Relaxed structures: F-43m CdSe(110) on R-3m CuGaO2(01-12)

2 cells of CdSe(110) on 3 of CuGaO2(01-12), with [001] along [01-1-1]; the film is strained by +2.8% and −2.2% in the plane and +0.2% along its normal. The learned potential PET-MAD placed the film on the substrate, for up to three pairs of terminations. DFT then relaxed up to 6 Å on each side of the interface, with the rest of the substrate held and the rest of the film rigid, and the same atoms of each slab alone.

The interface (22 Cd, 27 Cu, 27 Ga, 54 O and 22 Se atoms), relaxed in r2SCAN+rVV10:
152
Lattice="0 5.9763 0 -8.8799 0 0 0 0 57.6" pbc="T T F"
O -5.921 1.851 6.684
O -2.961 1.851 6.684
O -0.001 1.851 6.684
Cu -8.879 0.082 7.253
Cu -5.919 0.082 7.253
Cu -2.959 0.082 7.253
Ga -7.401 2.864 7.271
Ga -4.441 2.864 7.271
Ga -1.481 2.864 7.271
O -5.919 4.229 7.638
O -2.959 4.229 7.638
O 0.001 4.229 7.638
O -7.399 2.615 9.188
O -4.439 2.615 9.188
O -1.479 2.615 9.188
Ga -5.92 3.848 9.622
Ga -2.96 3.848 9.622
Ga 0 3.848 9.622
Cu -7.397 0.838 9.688
Cu -4.437 0.838 9.688
Cu -1.477 0.838 9.688
O -7.399 5.037 10.162
O -4.439 5.037 10.162
O -1.479 5.037 10.162
O -5.92 3.352 11.561
O -2.96 3.352 11.561
O 0 3.352 11.561
Cu -5.92 1.578 12.09
Cu -2.96 1.578 12.09
Cu 0 1.578 12.09
Ga -7.4 4.566 12.09
Ga -4.44 4.566 12.09
Ga -1.48 4.566 12.09
O -5.92 5.78 12.619
O -2.96 5.78 12.619
O 0 5.78 12.619
O -7.4 4.085 14.017
O -4.44 4.085 14.017
O -1.48 4.085 14.017
Cu -7.4 2.311 14.546
Cu -4.44 2.311 14.546
Cu -1.48 2.311 14.546
Ga -5.92 5.299 14.546
Ga -2.96 5.299 14.546
Ga 0 5.299 14.546
O -7.4 0.537 15.076
O -4.44 0.537 15.076
O -1.48 0.537 15.076
O -5.92 4.818 16.473
O -2.96 4.818 16.473
O 0 4.818 16.473
Ga -7.4 0.056 17.003
Ga -4.44 0.056 17.003
Ga -1.48 0.056 17.003
Cu -5.92 3.044 17.003
Cu -2.96 3.044 17.003
Cu 0 3.044 17.003
O -5.92 1.27 17.532
O -2.96 1.27 17.532
O 0 1.27 17.532
O -7.4 5.551 18.93
O -4.44 5.551 18.93
O -1.48 5.551 18.93
Ga -5.92 0.789 19.459
Ga -2.96 0.789 19.459
Ga 0 0.789 19.459
Cu -7.4 3.777 19.459
Cu -4.44 3.777 19.459
Cu -1.48 3.777 19.459
O -7.4 2.003 19.988
O -4.44 2.003 19.988
O -1.48 2.003 19.988
O -5.92 0.308 21.386
O -2.96 0.308 21.386
O 0 0.308 21.386
Ga -7.4 1.522 21.915
Ga -4.44 1.522 21.915
Ga -1.48 1.522 21.915
Cu -5.92 4.51 21.915
Cu -2.96 4.51 21.915
Cu 0 4.51 21.915
O -5.932 2.737 22.433
O -2.948 2.737 22.432
O 0 2.738 22.458
O -7.409 1.037 23.847
O -1.471 1.037 23.846
O -4.44 1.063 23.813
Ga -2.944 2.264 24.35
Cu -4.44 5.271 24.296
Ga -5.937 2.264 24.35
Ga 0 2.267 24.407
Cu -7.407 5.238 24.381
Cu -1.474 5.237 24.381
O -4.44 3.502 24.787
O -7.407 3.466 24.93
O -1.474 3.466 24.93
O -5.865 1.779 26.244
O -3.016 1.779 26.242
O -0.001 1.742 26.34
Cu 0 5.853 26.617
Ga -4.44 3.138 26.676
Cu -5.872 5.916 26.66
Cu -3.01 5.916 26.66
Ga -7.368 2.988 26.915
Ga -1.513 2.988 26.914
O -5.887 4.171 27.335
O -2.994 4.171 27.335
O -0.001 4.13 27.427
Cd -4.444 5.975 29.04
Se -6.807 1.418 29.113
Se -2.082 1.417 29.114
Cd -0.004 5.718 29.282
Se -4.45 4.381 31.165
Cd -6.648 2.871 31.281
Cd -2.253 2.871 31.28
Se -0.01 4.279 31.426
Cd -4.452 5.824 33.396
Se -6.638 1.357 33.456
Se -2.266 1.357 33.456
Cd -0.013 5.945 33.474
Cd -6.674 2.893 35.602
Cd -2.234 2.893 35.602
Se -4.453 4.356 35.602
Se -0.014 4.356 35.602
Se -6.673 1.368 37.767
Se -2.234 1.368 37.767
Cd -4.454 5.881 37.767
Cd -0.014 5.881 37.767
Cd -6.674 2.893 39.932
Cd -2.234 2.893 39.932
Se -4.453 4.356 39.932
Se -0.014 4.356 39.932
Se -6.673 1.368 42.097
Se -2.234 1.368 42.097
Cd -4.454 5.881 42.097
Cd -0.014 5.881 42.097
Cd -6.674 2.893 44.262
Cd -2.234 2.893 44.262
Se -4.453 4.356 44.262
Se -0.014 4.356 44.262
Cd -4.448 5.919 46.377
Cd -0.009 5.919 46.377
Se -6.669 1.411 46.457
Se -2.229 1.411 46.457
Se -4.448 4.372 48.541
Se -0.008 4.372 48.541
Cd -6.667 2.911 48.691
Cd -2.227 2.911 48.691
Cd -4.448 0.383 50.223
Cd -0.008 0.383 50.223
Se -6.667 1.536 50.924
Se -2.227 1.536 50.924

The strained slab of F-43m CdSe(110) alone (22 Cd and 22 Se atoms), relaxed in r2SCAN+rVV10:
44
Lattice="0 5.9763 0 -8.8799 0 0 0 0 35.84" pbc="T T F"
Se -6.673 1.515 6.93
Se -2.233 1.515 6.931
Cd -4.454 0.365 7.631
Cd -0.015 0.365 7.63
Cd -6.674 2.893 9.161
Cd -2.235 2.894 9.161
Se -4.456 4.355 9.313
Se -0.015 4.353 9.313
Se -6.676 1.389 11.39
Se -2.235 1.39 11.39
Cd -4.455 5.901 11.474
Cd -0.015 5.9 11.474
Cd -6.681 2.872 13.588
Cd -2.241 2.872 13.588
Se -4.46 4.335 13.588
Se -0.02 4.335 13.588
Se -6.68 1.347 15.753
Se -2.24 1.347 15.753
Cd -4.461 5.86 15.753
Cd -0.021 5.86 15.753
Cd -6.681 2.872 17.918
Cd -2.241 2.872 17.918
Se -4.46 4.335 17.918
Se -0.02 4.335 17.918
Se -6.68 1.347 20.083
Se -2.24 1.347 20.083
Cd -4.461 5.86 20.083
Cd -0.021 5.86 20.083
Cd -6.681 2.872 22.249
Cd -2.241 2.872 22.249
Se -4.46 4.335 22.248
Se -0.02 4.335 22.248
Se -6.676 1.389 24.444
Se -2.236 1.389 24.444
Cd -4.455 5.898 24.363
Cd -0.015 5.898 24.363
Se -4.455 4.351 26.528
Se -0.015 4.351 26.528
Cd -6.674 2.89 26.677
Cd -2.234 2.89 26.677
Cd -4.455 0.362 28.21
Cd -0.015 0.362 28.21
Se -6.673 1.515 28.91
Se -2.233 1.515 28.91
